Relaxed structures: HfRh6SiP3

One point defect at a time was put into HfRh6SiP3: P vacancy; Rh vacancy (11-fold site). The perfect cell has 33 atoms. Its lattice was held, and the atoms relaxed.

A neutral P vacancy in HfRh6SiP3 (P-6), 33-atom cell, relaxed in r2SCAN:
32
Lattice="-3.4857 6.0374 3.6823 -3.4857 -6.0374 3.6823 6.9713 0 3.6823" pbc="T T T"
Rh -1.476 -3.356 3.641
Rh 1.301 -3.07 3.614
Si 3.449 -1.982 3.638
Hf -3.485 -5.829 3.682
Rh -3.473 0.38 3.68
Rh 3.372 0.441 3.747
Rh -2.098 2.829 3.715
Si 0.032 4.056 3.727
Hf 0.049 -0.411 3.864
Rh 3.429 -3.65 5.43
P 1.423 -4.736 5.488
Rh -1.976 -1.211 5.467
Rh 5.024 -1.155 5.511
Rh -5.021 -1.144 5.532
P -5.059 1.143 5.475
P -1.972 1.093 5.477
Rh -0.008 2.23 5.523
P -3.446 3.779 5.461
Rh -1.463 4.998 5.452
P -1.431 -4.733 5.564
Rh -3.442 -3.652 5.617
Rh 1.974 -1.2 5.581
P 1.964 1.099 5.567
P 5.052 1.138 5.568
P 3.45 3.777 5.584
Rh 1.467 4.991 5.599
Hf -0.06 -0.41 7.184
Rh -3.36 0.44 7.301
Rh 2.084 2.806 7.33
Rh 1.464 -3.34 7.407
Rh -1.313 -3.082 7.435
Si 3.484 -2.063 7.364

A neutral P vacancy in HfRh6SiP3 (P-6), 33-atom cell, relaxed in PBEsol:
32
Lattice="-3.4652 6.0018 3.6509 -3.4652 -6.0018 3.6509 6.9303 0 3.6509" pbc="T T T"
Rh -1.44 -3.292 3.605
Rh 1.309 -3.107 3.595
Si 3.43 -1.981 3.618
Rh -3.457 0.386 3.65
Hf -3.465 -5.85 3.65
Rh 3.403 0.431 3.704
Rh -2.091 2.81 3.678
Si 0.031 4.022 3.685
Hf 0.038 -0.309 3.799
Rh 3.415 -3.654 5.399
Rh -1.956 -1.193 5.438
P -5.006 1.142 5.431
P -1.982 1.107 5.448
P -3.444 3.726 5.447
Rh -1.463 4.944 5.427
P -1.404 -4.715 5.503
P 1.398 -4.716 5.453
Rh 1.953 -1.186 5.517
Rh 4.973 -1.153 5.464
Rh -4.972 -1.146 5.485
P 1.975 1.11 5.503
P 5.001 1.138 5.52
Rh -0.006 2.232 5.476
P 3.444 3.725 5.505
Rh 1.464 4.939 5.527
Rh -3.424 -3.655 5.554
Hf -0.046 -0.307 7.153
Rh -3.397 0.43 7.249
Rh 1.431 -3.282 7.348
Si 3.464 -2.04 7.301
Rh 2.079 2.794 7.273
Rh -1.318 -3.116 7.36

A neutral Rh vacancy (11-fold site) in HfRh6SiP3 (P-6), 33-atom cell, relaxed in r2SCAN:
32
Lattice="-3.4857 6.0374 3.6823 -3.4857 -6.0374 3.6823 6.9713 0 3.6823" pbc="T T T"
Rh -3.222 0.376 3.579
Rh -1.176 -3.114 3.682
Si -3.41 -2.07 3.669
Hf -0.034 -0.16 3.692
Rh 3.178 0.417 3.735
Rh -2.254 2.979 3.727
Rh 4.996 -1.203 5.27
Rh -4.955 -1.11 5.416
Rh -0.069 2.288 5.377
P -1.478 -4.899 5.533
P 1.581 -4.922 5.522
Rh 3.514 -3.699 5.543
Rh -2.042 -1.188 5.524
P -1.977 1.106 5.458
P 1.886 1.08 5.523
P 5.062 1.09 5.478
P -4.974 1.156 5.514
P -3.464 3.817 5.525
Rh -1.439 4.879 5.504
Rh -3.431 -3.749 5.63
P -0.022 -2.279 5.589
P 3.483 3.826 5.568
Rh 1.956 -1.217 5.67
Rh 1.464 4.914 5.777
Rh 1.46 -3.454 7.319
Rh 1.957 2.53 7.312
Si -3.49 -1.932 7.378
Hf -6.87 0.049 7.364
Hf -0.146 0.039 7.355
Rh -3.278 0.525 7.365
Si -0.208 3.895 7.365
Rh -1.278 -2.993 7.469

A neutral Rh vacancy (11-fold site) in HfRh6SiP3 (P-6), 33-atom cell, relaxed in PBEsol:
32
Lattice="-3.4652 6.0018 3.6509 -3.4652 -6.0018 3.6509 6.9303 0 3.6509" pbc="T T T"
Si -3.407 -2.049 3.645
Rh -3.276 0.386 3.583
Rh -1.182 -3.111 3.652
Hf -0.027 -0.14 3.656
Rh 3.251 0.399 3.688
Rh -2.203 2.919 3.691
Rh 4.94 -1.199 5.32
Rh -4.933 -1.115 5.405
P -1.964 1.12 5.434
P 4.993 1.096 5.444
Rh -0.049 2.285 5.375
P 1.544 -4.889 5.485
P -1.449 -4.843 5.482
Rh -3.425 -3.728 5.547
Rh 3.497 -3.698 5.502
P -0.005 -2.274 5.519
Rh -2.02 -1.175 5.476
P 1.918 1.098 5.476
P -4.911 1.154 5.471
P -3.454 3.768 5.468
P 3.454 3.762 5.508
Rh -1.446 4.865 5.451
Rh 1.963 -1.198 5.577
Rh 1.439 4.864 5.632
Rh 1.434 -3.379 7.261
Si -3.471 -1.94 7.307
Hf -6.86 0.031 7.302
Hf -0.126 0.034 7.296
Rh -3.277 0.518 7.3
Rh 1.978 2.602 7.265
Si -0.201 3.876 7.302
Rh -1.297 -3.044 7.369
